Relaxed structures from a DFT study of gaseous Sb(SiMe3); name: (trimethylsilyl)antimony

They can include metastable forms and fragments. An ion may have rearranged or come apart. Learned potentials proposed many of the starting structures.

The neutral form of Sb(SiMe3) (3 C, 9 H, 1 Sb and 1 Si atoms, triplet), relaxed in ωB97X-D3(BJ):
14
pbc="F F F"
Sb 0.239 2.966 0.161
C 1.221 -0.215 -1.275
Si 0.035 0.437 0.024
C 0.457 -0.313 1.69
C -1.722 -0.021 -0.445
H 1.145 -1.313 -1.347
H 0.998 0.208 -2.267
H 2.264 0.039 -1.026
H 1.486 -0.062 1.991
H 0.372 -1.413 1.647
H -0.224 0.05 2.475
H -1.828 -1.117 -0.509
H -2.443 0.348 0.302
H -1.999 0.405 -1.422

The cation of Sb(SiMe3) (3 C, 9 H, 1 Sb and 1 Si atoms, charge +1, doublet), relaxed in ωB97X-D3(BJ):
14
pbc="F F F"
Sb 0.963 1.741 1.771
C -1.853 -0.115 0.211
Si -0.048 -0.097 0.579
C 0.819 1.519 -0.542
C 0.927 -1.604 0.159
H -2.354 -0.76 0.952
H -2.299 0.888 0.28
H -2.052 -0.536 -0.788
H 1.876 1.537 -0.837
H 0.359 0.77 -1.234
H 0.307 2.454 -0.807
H 2.01 -1.424 0.213
H 0.678 -2.395 0.887
H 0.667 -1.978 -0.844

The anion of Sb(SiMe3) (3 C, 9 H, 1 Sb and 1 Si atoms, charge -1, doublet), relaxed in ωB97X-D3(BJ):
14
pbc="F F F"
Sb 0.185 3.056 0.161
C 1.199 -0.239 -1.249
Si 0.055 0.576 0.033
C 0.461 -0.33 1.654
C -1.694 -0.002 -0.434
H 1.091 -1.34 -1.254
H 0.971 0.144 -2.257
H 2.252 0.006 -1.035
H 1.482 -0.082 1.988
H 0.391 -1.428 1.537
H -0.232 -0.012 2.449
H -1.744 -1.104 -0.497
H -2.426 0.339 0.315
H -1.992 0.416 -1.41
